Relaxed structures from a DFT study of Ta(N(CH3)2)2 adsorbed on Si-terminated TaSi2(10-12)

They can include metastable forms and reference structures, such as a clean host or a free molecule. Learned potentials proposed many of the starting structures, and made any amorphous part.

A slab (C4H12N2Si60Ta28), relaxed in rev-vdW-DF2 with the first 45 atoms held:
106
Lattice="14.3049 0 0 -4.6427 10.6756 0 0 0 25" pbc="T T F"
Si 10.787 1.638 6
Si 6.519 2.264 6.038
Si -0.298 5.197 6
Si 9.74 5.822 6.038
Si 2.923 8.755 6
Si -1.344 9.381 6.038
Si 13.721 0.529 6.488
Si 2.636 4.087 6.488
Si 5.857 7.646 6.488
Ta 8.317 0.564 6.88
Si 4.068 1.101 6.86
Ta 11.538 4.123 6.88
Si 7.289 4.66 6.86
Ta 0.454 7.681 6.88
Si 10.509 8.218 6.86
Ta 0.257 3.004 7.31
Ta 3.478 6.563 7.31
Ta 6.698 10.121 7.31
Ta 1.67 0.107 7.74
Ta 4.891 3.665 7.74
Ta 8.112 7.224 7.74
Si 9.069 3.049 7.759
Si -2.015 6.607 7.759
Si 1.205 10.166 7.759
Si 12.182 1.921 8.132
Si 1.098 5.48 8.132
Si 4.319 9.038 8.132
Si 6.761 2.045 8.581
Si 2.493 2.671 8.62
Si 9.981 5.604 8.581
Si 5.714 6.229 8.62
Si -1.103 9.162 8.581
Si 8.935 9.788 8.62
Si 9.695 0.936 9.069
Si -1.389 4.494 9.069
Si 1.831 8.053 9.069
Si 0.042 1.508 9.442
Si 3.263 5.067 9.442
Si 6.483 8.625 9.442
Ta 4.291 0.971 9.461
Ta 7.512 4.53 9.461
Ta 10.733 8.088 9.461
Ta 10.536 3.411 9.891
Ta -0.548 6.97 9.891
Ta 2.672 10.528 9.891
Ta 11.948 0.53 10.325
Si 5.048 3.443 10.314
Ta 0.869 4.048 10.289
Si 8.262 6.996 10.317
Ta 4.079 7.632 10.315
Si -2.812 10.558 10.307
Si 8.183 2.324 10.703
Si 11.378 5.875 10.699
Si 0.319 9.442 10.702
Si 12.78 3.067 11.144
Si 2.71 2.448 11.238
Si 1.697 6.644 11.18
Si 4.912 10.206 11.176
Si 5.916 6.016 11.267
Si 9.129 9.573 11.263
Si 5.642 1.361 11.726
Si 8.885 4.912 11.718
Si -2.208 8.48 11.71
Ta 0.293 1.414 12.013
Ta 3.49 4.96 12.038
Si -0.739 5.454 11.981
Ta 6.727 8.53 12.035
Si 10.394 1.921 12.221
Si 2.521 9.05 12.214
Ta 3.322 0.228 12.384
Ta 6.558 3.787 12.387
Ta 9.77 7.348 12.406
Ta 7.907 0.921 12.847
Ta 0.039 8.02 12.829
Si 1.059 3.89 12.937
Ta 11.203 4.484 12.858
Si 4.336 7.416 12.948
Si 12.208 0.315 12.969
Si 4.116 2.678 13.235
Si 7.383 6.235 13.236
Si -3.714 9.8 13.231
Si 8.888 3.316 13.633
Si 1.749 6.251 13.614
Si 4.928 9.803 13.585
Si 0.989 10.422 13.63
Si 12.901 2.685 13.664
Si -2.315 6.873 13.706
Ta -0.561 5.232 14.626
H 1.159 2.406 15.248
N -0.861 3.06 15.404
C 0.337 2.411 15.977
H 11.434 3.461 15.973
H 0.11 1.365 16.247
C 12.338 2.994 16.389
N -0.241 5.892 16.488
H 12.11 1.942 16.634
H 1.822 5.43 16.555
H -2.258 6.464 16.783
H 0.655 2.949 16.885
C 1.054 5.945 17.149
H 12.632 3.521 17.311
C -1.282 6.528 17.285
H 1.377 6.995 17.293
H -1.049 7.598 17.445
H 1.011 5.465 18.146
H -1.373 6.046 18.277

A slab (C4H12N2Si60Ta28), relaxed in rev-vdW-DF2 with the first 45 atoms held:
106
Lattice="14.3049 0 0 -4.6427 10.6756 0 0 0 25" pbc="T T F"
Si 10.787 1.638 6
Si 6.519 2.264 6.038
Si -0.298 5.197 6
Si 9.74 5.822 6.038
Si 2.923 8.755 6
Si -1.344 9.381 6.038
Si 13.721 0.529 6.488
Si 2.636 4.087 6.488
Si 5.857 7.646 6.488
Ta 8.317 0.564 6.88
Si 4.068 1.101 6.86
Ta 11.538 4.123 6.88
Si 7.289 4.66 6.86
Ta 0.454 7.681 6.88
Si 10.509 8.218 6.86
Ta 0.257 3.004 7.31
Ta 3.478 6.563 7.31
Ta 6.698 10.121 7.31
Ta 1.67 0.107 7.74
Ta 4.891 3.665 7.74
Ta 8.112 7.224 7.74
Si 9.069 3.049 7.759
Si -2.015 6.607 7.759
Si 1.205 10.166 7.759
Si 12.182 1.921 8.132
Si 1.098 5.48 8.132
Si 4.319 9.038 8.132
Si 6.761 2.045 8.581
Si 2.493 2.671 8.62
Si 9.981 5.604 8.581
Si 5.714 6.229 8.62
Si -1.103 9.162 8.581
Si 8.935 9.788 8.62
Si 9.695 0.936 9.069
Si -1.389 4.494 9.069
Si 1.831 8.053 9.069
Si 0.042 1.508 9.442
Si 3.263 5.067 9.442
Si 6.483 8.625 9.442
Ta 4.291 0.971 9.461
Ta 7.512 4.53 9.461
Ta 10.733 8.088 9.461
Ta 10.536 3.411 9.891
Ta -0.548 6.97 9.891
Ta 2.672 10.528 9.891
Ta 11.948 0.53 10.325
Si 5.047 3.443 10.314
Ta 0.869 4.048 10.289
Si 8.262 6.996 10.317
Ta 4.079 7.632 10.315
Si -2.812 10.558 10.307
Si 8.183 2.324 10.703
Si 11.377 5.875 10.699
Si 0.319 9.442 10.702
Si 12.78 3.067 11.144
Si 2.71 2.448 11.238
Si 1.696 6.644 11.181
Si 4.911 10.206 11.176
Si 5.915 6.016 11.268
Si 9.129 9.573 11.262
Si 5.643 1.361 11.726
Si 8.884 4.912 11.718
Si -2.208 8.48 11.709
Ta 0.293 1.414 12.013
Ta 3.489 4.96 12.038
Si -0.739 5.454 11.982
Ta 6.726 8.53 12.035
Si 10.394 1.921 12.221
Si 2.521 9.05 12.214
Ta 3.322 0.228 12.384
Ta 6.558 3.787 12.387
Ta 9.769 7.348 12.405
Ta 7.907 0.921 12.847
Ta 0.038 8.02 12.829
Si 1.059 3.89 12.938
Ta 11.203 4.484 12.858
Si 4.335 7.416 12.948
Si 12.208 0.315 12.969
Si 4.116 2.678 13.235
Si 7.383 6.235 13.236
Si -3.714 9.8 13.23
Si 8.888 3.316 13.633
Si 1.746 6.249 13.615
Si 4.928 9.803 13.585
Si 0.989 10.422 13.63
Si 12.9 2.684 13.664
Si -2.316 6.874 13.705
Ta -0.564 5.23 14.627
H 1.159 2.405 15.246
N -0.861 3.057 15.404
C 0.338 2.411 15.977
H 11.434 3.458 15.976
H 0.113 1.366 16.251
C 12.338 2.989 16.39
N -0.257 5.89 16.491
H 12.109 1.935 16.631
H 1.819 5.495 16.57
H -2.295 6.391 16.775
H 0.658 2.954 16.881
C 1.031 5.984 17.16
H 12.633 3.511 17.314
C -1.325 6.486 17.284
H 1.318 7.043 17.308
H -1.13 7.563 17.451
H 0.997 5.5 18.156
H -1.406 5.996 18.273

A slab (C4H12N2Si60Ta28), relaxed in rev-vdW-DF2 with the first 45 atoms held:
106
Lattice="14.3049 0 0 -4.6427 10.6756 0 0 0 25" pbc="T T F"
Si 10.787 1.638 6
Si 6.519 2.264 6.038
Si -0.298 5.197 6
Si 9.74 5.822 6.038
Si 2.923 8.755 6
Si -1.344 9.381 6.038
Si 13.721 0.529 6.488
Si 2.636 4.087 6.488
Si 5.857 7.646 6.488
Ta 8.317 0.564 6.88
Si 4.068 1.101 6.86
Ta 11.538 4.123 6.88
Si 7.289 4.66 6.86
Ta 0.454 7.681 6.88
Si 10.509 8.218 6.86
Ta 0.257 3.004 7.31
Ta 3.478 6.563 7.31
Ta 6.698 10.121 7.31
Ta 1.67 0.107 7.74
Ta 4.891 3.665 7.74
Ta 8.112 7.224 7.74
Si 9.069 3.049 7.759
Si -2.015 6.607 7.759
Si 1.205 10.166 7.759
Si 12.182 1.921 8.132
Si 1.098 5.48 8.132
Si 4.319 9.038 8.132
Si 6.761 2.045 8.581
Si 2.493 2.671 8.62
Si 9.981 5.604 8.581
Si 5.714 6.229 8.62
Si -1.103 9.162 8.581
Si 8.935 9.788 8.62
Si 9.695 0.936 9.069
Si -1.389 4.494 9.069
Si 1.831 8.053 9.069
Si 0.042 1.508 9.442
Si 3.263 5.067 9.442
Si 6.483 8.625 9.442
Ta 4.291 0.971 9.461
Ta 7.512 4.53 9.461
Ta 10.733 8.088 9.461
Ta 10.536 3.411 9.891
Ta -0.548 6.97 9.891
Ta 2.672 10.528 9.891
Ta 11.947 0.525 10.316
Si 5.049 3.438 10.305
Ta 0.873 4.053 10.302
Si 8.266 7.001 10.314
Ta 4.085 7.635 10.313
Si -2.811 10.554 10.311
Si 8.181 2.321 10.703
Si 11.388 5.874 10.696
Si 0.302 9.445 10.712
Si 1.705 6.622 11.131
Si 2.708 2.444 11.243
Si 12.771 3.073 11.168
Si 4.915 10.203 11.173
Si 5.918 6.015 11.263
Si 9.134 9.573 11.267
Si 5.64 1.345 11.723
Si 8.859 4.917 11.712
Si -2.202 8.473 11.729
Ta 0.297 1.42 12.031
Ta 3.501 4.957 12.02
Si -0.736 5.444 11.987
Ta 6.72 8.521 12.037
Si 10.389 1.93 12.235
Si 2.518 9.046 12.196
Ta 3.311 0.228 12.397
Ta 6.542 3.783 12.381
Ta 9.768 7.349 12.403
Ta 7.897 0.909 12.843
Ta 11.13 4.479 12.844
Ta 0.067 7.949 12.819
Si 12.211 0.322 12.948
Si 1.113 3.968 12.949
Si 4.327 7.454 12.953
Si 4.143 2.673 13.222
Si 7.373 6.223 13.247
Si -3.711 9.791 13.234
Si 12.94 2.804 13.58
Si 8.857 3.319 13.629
Si 4.953 9.841 13.591
Si 0.984 10.395 13.625
Si 1.979 6.434 13.67
Si -2.286 6.843 13.698
Ta -0.437 5.326 14.613
H 2.446 3.975 15.399
N 1.647 5.946 15.43
H 1.067 7.94 15.883
C 2.397 4.845 16.069
H 3.429 5.167 16.293
H -0.179 2.937 16.393
N -1.093 4.849 16.442
C 1.581 7.096 16.363
H 2.599 7.416 16.647
H -2.117 6.655 16.83
C -0.87 3.529 17.015
H 1.905 4.551 17.01
H 12.483 2.969 17.089
C -1.97 5.66 17.273
H 1.029 6.804 17.271
H 11.344 5.178 17.377
H -0.435 3.603 18.03
H -1.547 5.789 18.288

A slab (C4H12N2Si60Ta28), relaxed in rev-vdW-DF2 with the first 45 atoms held:
106
Lattice="14.3049 0 0 -4.6427 10.6756 0 0 0 25" pbc="T T F"
Si 10.787 1.638 6
Si 6.519 2.264 6.038
Si -0.298 5.197 6
Si 9.74 5.822 6.038
Si 2.923 8.755 6
Si -1.344 9.381 6.038
Si 13.721 0.529 6.488
Si 2.636 4.087 6.488
Si 5.857 7.646 6.488
Ta 8.317 0.564 6.88
Si 4.068 1.101 6.86
Ta 11.538 4.123 6.88
Si 7.289 4.66 6.86
Ta 0.454 7.681 6.88
Si 10.509 8.218 6.86
Ta 0.257 3.004 7.31
Ta 3.478 6.563 7.31
Ta 6.698 10.121 7.31
Ta 1.67 0.107 7.74
Ta 4.891 3.665 7.74
Ta 8.112 7.224 7.74
Si 9.069 3.049 7.759
Si -2.015 6.607 7.759
Si 1.205 10.166 7.759
Si 12.182 1.921 8.132
Si 1.098 5.48 8.132
Si 4.319 9.038 8.132
Si 6.761 2.045 8.581
Si 2.493 2.671 8.62
Si 9.981 5.604 8.581
Si 5.714 6.229 8.62
Si -1.103 9.162 8.581
Si 8.935 9.788 8.62
Si 9.695 0.936 9.069
Si -1.389 4.494 9.069
Si 1.831 8.053 9.069
Si 0.042 1.508 9.442
Si 3.263 5.067 9.442
Si 6.483 8.625 9.442
Ta 4.291 0.971 9.461
Ta 7.512 4.53 9.461
Ta 10.733 8.088 9.461
Ta 10.536 3.411 9.891
Ta -0.548 6.97 9.891
Ta 2.672 10.528 9.891
Ta 11.941 0.518 10.313
Si 5.048 3.446 10.309
Ta 0.861 4.082 10.316
Si 8.274 6.999 10.3
Ta 4.086 7.62 10.306
Si -2.831 10.554 10.301
Si 8.179 2.326 10.727
Si 11.4 5.886 10.694
Si 0.305 9.429 10.701
Si 4.92 10.211 11.142
Si 2.701 2.468 11.235
Si 12.776 3.08 11.17
Si 5.933 6.007 11.233
Si 1.701 6.642 11.173
Si 9.143 9.575 11.254
Si 5.683 1.365 11.715
Si 8.874 4.93 11.697
Si -2.21 8.474 11.714
Ta 0.284 1.407 12.034
Ta 3.523 4.983 12.035
Ta 6.731 8.503 11.995
Si 2.499 9.027 12.04
Si 10.393 1.945 12.238
Si -0.68 5.481 12.209
Ta 3.3 0.245 12.37
Ta 6.542 3.799 12.39
Ta 9.771 7.35 12.377
Ta 11.13 4.49 12.848
Si 12.2 0.323 12.938
Ta 0.072 8.014 12.864
Ta 7.933 0.915 12.972
Si 1.147 3.801 12.955
Si 4.308 7.435 12.981
Si 4.126 2.689 13.23
Si 7.354 6.237 13.224
Si -3.709 9.78 13.24
Si 5.116 9.737 13.508
Si 12.812 2.723 13.585
Si 8.861 3.396 13.619
Si 1.668 6.162 13.577
Si -2.223 6.871 13.621
Si 0.785 10.385 13.621
Ta 2.832 9.203 14.643
N 7.892 0.601 15.268
H 5.874 1.299 15.514
H 10.008 0.362 15.579
C 6.844 1.326 16.026
H 5.112 7.093 16.001
C 9.131 0.826 16.051
H 9.332 1.91 16.14
H 7.132 2.386 16.144
N 3.272 8.069 16.202
H 1.345 8.895 16.56
C 4.254 7.127 16.686
H 3.823 6.11 16.753
H 6.721 0.892 17.037
C 2.084 8.205 17.039
H 9.026 0.405 17.068
H 1.556 7.242 17.165
H 4.614 7.409 17.694
H 2.323 8.634 18.029

A slab (C4H12N2Si60Ta28), relaxed in rev-vdW-DF2 with the first 45 atoms held:
106
Lattice="14.3049 0 0 -4.6427 10.6756 0 0 0 25" pbc="T T F"
Si 10.787 1.638 6
Si 6.519 2.264 6.038
Si -0.298 5.197 6
Si 9.74 5.822 6.038
Si 2.923 8.755 6
Si -1.344 9.381 6.038
Si 13.721 0.529 6.488
Si 2.636 4.087 6.488
Si 5.857 7.646 6.488
Ta 8.317 0.564 6.88
Si 4.068 1.101 6.86
Ta 11.538 4.123 6.88
Si 7.289 4.66 6.86
Ta 0.454 7.681 6.88
Si 10.509 8.218 6.86
Ta 0.257 3.004 7.31
Ta 3.478 6.563 7.31
Ta 6.698 10.121 7.31
Ta 1.67 0.107 7.74
Ta 4.891 3.665 7.74
Ta 8.112 7.224 7.74
Si 9.069 3.049 7.759
Si -2.015 6.607 7.759
Si 1.205 10.166 7.759
Si 12.182 1.921 8.132
Si 1.098 5.48 8.132
Si 4.319 9.038 8.132
Si 6.761 2.045 8.581
Si 2.493 2.671 8.62
Si 9.981 5.604 8.581
Si 5.714 6.229 8.62
Si -1.103 9.162 8.581
Si 8.935 9.788 8.62
Si 9.695 0.936 9.069
Si -1.389 4.494 9.069
Si 1.831 8.053 9.069
Si 0.042 1.508 9.442
Si 3.263 5.067 9.442
Si 6.483 8.625 9.442
Ta 4.291 0.971 9.461
Ta 7.512 4.53 9.461
Ta 10.733 8.088 9.461
Ta 10.536 3.411 9.891
Ta -0.548 6.97 9.891
Ta 2.672 10.528 9.891
Ta 11.949 0.49 10.33
Si 5.026 3.431 10.31
Ta 0.858 4.075 10.306
Si 8.272 7.026 10.306
Si -2.824 10.554 10.311
Ta 4.097 7.681 10.433
Si 8.155 2.309 10.736
Si 11.398 5.895 10.702
Si 0.268 9.441 10.68
Si 12.786 3.064 11.149
Si 6.004 5.998 11.124
Si 2.699 2.446 11.244
Si 1.712 6.659 11.209
Si 4.941 10.271 11.155
Si 9.163 9.579 11.251
Si 8.916 4.925 11.629
Si 5.693 1.344 11.747
Si -2.236 8.48 11.727
Ta 0.279 1.394 12.025
Si 10.343 1.907 12.022
Ta 3.492 4.936 12.037
Ta 6.776 8.516 11.987
Si 2.348 9.04 12.093
Si -0.685 5.491 12.201
Ta 3.331 0.225 12.381
Ta 6.522 3.807 12.388
Ta 9.752 7.348 12.397
Ta 11.139 4.459 12.831
Ta 0.015 8.033 12.849
Si 1.113 3.829 12.941
Ta 8.004 0.91 13.014
Si 12.098 0.369 13.077
Si 4.455 9.049 13.146
Si 4.143 2.647 13.239
Si 4.962 6.752 13.229
Si 7.403 6.239 13.285
Si -3.745 9.789 13.255
Si 12.948 2.753 13.563
Si 8.727 3.512 13.614
Si 1.599 6.164 13.599
Si -2.245 6.859 13.627
Si 0.965 10.416 13.642
Ta 10.509 2.068 14.615
N 8.78 0.84 15.174
H 5.489 9.865 15.375
H 7.331 2.357 15.631
C 4.638 10.326 15.901
H 3.844 9.566 16.018
C 7.798 1.478 16.091
H 6.997 0.757 16.332
H 12.71 1.32 16.44
N 11.064 2.659 16.444
H 9.564 4.109 16.767
H 4.978 10.627 16.91
H 8.295 1.784 17.03
C 12.305 2.161 17.026
H -1.23 2.958 17.056
C 10.491 3.742 17.228
H 11.199 4.592 17.291
H 12.139 1.804 18.06
H 10.266 3.411 18.26
